Relaxed structures: Cmcm V2B3(010) on Fm-3m LaTe(100)

5 cells of V2B3(010) on 2 of LaTe(100), with [201] along [001]; the film is strained by −2.6% and −4.2% in the plane and +1.2% along its normal. The learned potential PET-MAD placed the film on the substrate, for up to three pairs of terminations. DFT then relaxed up to 6 Å on each side of the interface, with the rest of the substrate held and the rest of the film rigid, and the same atoms of each slab alone.

The interface (60 B, 8 La, 8 Te and 40 V atoms), relaxed in r2SCAN+rVV10:
116
Lattice="4.5725 4.5725 0 -4.5725 4.5725 0 0 0 43.2" pbc="T T F"
Te -4.557 4.565 7.079
Te 0.015 4.565 7.079
La -2.271 2.28 7.492
La -2.271 6.853 7.492
La -4.565 4.566 10.412
La 0.008 4.566 10.412
Te -2.278 2.281 10.566
Te -2.278 6.853 10.566
Te -0.006 9.1 13.649
La -2.289 6.807 13.745
La 2.281 6.815 13.743
Te -0.001 4.524 13.799
La -0.018 9.057 16.919
Te -2.305 6.772 16.967
Te 2.272 6.775 16.958
La -0.014 4.492 17.126
V -0.967 1.771 19.37
V 2.686 3.529 19.368
V -2.723 5.427 19.367
V 0.93 7.185 19.37
V -0.018 4.478 19.478
B -0.018 9.05 19.884
B 0.875 2.619 20.076
B -1.863 3.58 20.072
B 1.826 5.376 20.071
B -0.912 6.336 20.076
B -3.249 4.027 20.94
B 3.212 4.928 20.94
B -0.488 3.089 20.995
B 0.451 5.865 20.995
B -2.305 6.763 20.985
V 0.441 1.266 21.865
V 1.358 4.021 21.868
V -1.395 4.933 21.868
V 2.268 6.763 21.862
V -0.478 7.688 21.865
B -0.478 3.102 22.735
B -3.224 4.019 22.717
B 3.187 4.935 22.717
B 0.44 5.852 22.735
B -2.305 6.763 22.731
B 0.895 2.645 23.612
B -1.853 3.562 23.611
B 1.815 5.391 23.611
B -0.933 6.309 23.612
B -0.019 9.049 23.613
V -0.933 1.733 24.481
V 2.725 3.562 24.481
V -0.019 4.476 24.481
V -2.762 5.391 24.481
V 0.896 7.22 24.481
B 0.896 2.647 25.351
B -1.848 3.562 25.351
B 1.81 5.391 25.351
B -0.933 6.305 25.351
B -0.019 9.049 25.351
B -0.476 3.104 26.296
B -3.22 4.019 26.296
B 3.181 4.934 26.296
B 0.438 5.848 26.296
B -2.305 6.763 26.296
V 0.438 1.276 26.993
V 1.352 4.019 26.993
V -1.391 4.934 26.993
V 2.267 6.763 26.993
V -0.476 7.677 26.993
V -0.476 3.105 28.635
V -3.22 4.019 28.635
V 3.181 4.934 28.635
V 0.438 5.848 28.635
V -2.305 6.763 28.635
B 0.438 1.275 29.331
B 1.353 4.019 29.331
B -1.391 4.933 29.331
B 2.267 6.762 29.331
B -0.477 7.677 29.331
B -0.933 1.734 30.276
B 2.725 3.563 30.276
B -0.019 4.477 30.276
B -2.762 5.392 30.276
B 0.896 7.221 30.276
V 0.896 2.648 31.147
V -1.848 3.562 31.147
V 1.81 5.391 31.147
V -0.933 6.306 31.147
V -0.019 9.05 31.147
B -0.933 1.734 32.013
B 2.725 3.562 32.013
B -0.019 4.477 32.013
B -2.762 5.391 32.013
B 0.896 7.22 32.013
B 0.438 1.276 32.887
B 1.352 4.019 32.887
B -1.391 4.934 32.887
B 2.267 6.763 32.887
B -0.477 7.677 32.887
V -0.476 3.105 33.719
V -3.22 4.02 33.719
V 3.182 4.934 33.719
V 0.438 5.849 33.719
V -2.305 6.763 33.719
B 0.438 1.275 34.633
B 1.353 4.018 34.633
B -1.391 4.933 34.633
B 2.267 6.762 34.633
B -0.476 7.676 34.633
B -0.933 1.729 35.599
B 2.724 3.558 35.599
B -0.019 4.472 35.599
B -2.762 5.387 35.599
B 0.896 7.215 35.599
V 0.895 2.646 36.166
V -1.849 3.56 36.166
V 1.809 5.389 36.166
V -0.934 6.304 36.166
V -0.02 9.047 36.166

The strained slab of Cmcm V2B3(010) alone (60 B and 40 V atoms), relaxed in r2SCAN+rVV10:
100
Lattice="4.5725 4.5725 0 -4.5725 4.5725 0 0 0 30.24" pbc="T T F"
V -0.934 1.718 6.702
V 2.724 3.547 6.702
V -0.02 4.462 6.702
V -2.763 5.376 6.702
V 0.895 7.205 6.702
B 0.895 2.633 7.334
B -1.849 3.547 7.334
B 1.809 5.376 7.334
B -0.934 6.291 7.334
B -0.02 9.034 7.334
B -0.477 3.09 8.271
B -3.22 4.004 8.271
B 3.181 4.919 8.271
B 0.437 5.833 8.271
B -2.306 6.748 8.271
V 0.438 1.261 9.169
V 1.352 4.004 9.169
V -1.392 4.919 9.169
V 2.267 6.748 9.169
V -0.477 7.662 9.169
B -0.477 3.09 10.03
B -3.22 4.004 10.03
B 3.181 4.919 10.03
B 0.437 5.833 10.03
B -2.306 6.748 10.03
B 0.895 2.633 10.913
B -1.849 3.547 10.913
B 1.809 5.376 10.913
B -0.934 6.291 10.913
B -0.02 9.034 10.913
V -0.934 1.718 11.785
V 2.724 3.547 11.785
V -0.02 4.462 11.785
V -2.763 5.376 11.785
V 0.895 7.205 11.785
B 0.895 2.633 12.655
B -1.849 3.547 12.655
B 1.809 5.376 12.655
B -0.934 6.29 12.655
B -0.02 9.034 12.655
B -0.477 3.09 13.599
B -3.221 4.004 13.599
B 3.18 4.919 13.599
B 0.437 5.833 13.599
B -2.306 6.748 13.599
V 0.437 1.261 14.296
V 1.352 4.004 14.296
V -1.392 4.919 14.296
V 2.266 6.748 14.296
V -0.477 7.662 14.296
V -0.477 3.09 15.938
V -3.221 4.004 15.938
V 3.18 4.919 15.938
V 0.437 5.833 15.938
V -2.307 6.748 15.938
B 0.437 1.26 16.634
B 1.352 4.004 16.634
B -1.392 4.918 16.634
B 2.266 6.747 16.634
B -0.477 7.662 16.634
B -0.934 1.719 17.58
B 2.724 3.548 17.58
B -0.02 4.462 17.58
B -2.763 5.377 17.58
B 0.895 7.206 17.58
V 0.895 2.633 18.45
V -1.849 3.548 18.45
V 1.809 5.377 18.45
V -0.934 6.291 18.45
V -0.02 9.035 18.45
B -0.934 1.719 19.316
B 2.724 3.548 19.316
B -0.02 4.462 19.316
B -2.763 5.377 19.316
B 0.895 7.205 19.316
B 0.437 1.261 20.19
B 1.351 4.004 20.19
B -1.392 4.919 20.19
B 2.266 6.748 20.19
B -0.478 7.662 20.19
V -0.477 3.091 21.022
V -3.22 4.005 21.022
V 3.181 4.92 21.022
V 0.438 5.834 21.022
V -2.306 6.748 21.022
B 0.437 1.26 21.936
B 1.352 4.003 21.936
B -1.392 4.918 21.936
B 2.266 6.747 21.936
B -0.477 7.661 21.936
B -0.934 1.714 22.902
B 2.723 3.543 22.902
B -0.02 4.457 22.902
B -2.763 5.372 22.902
B 0.895 7.201 22.902
V 0.894 2.631 23.469
V -1.85 3.545 23.469
V 1.808 5.374 23.469
V -0.935 6.289 23.469
V -0.021 9.032 23.469
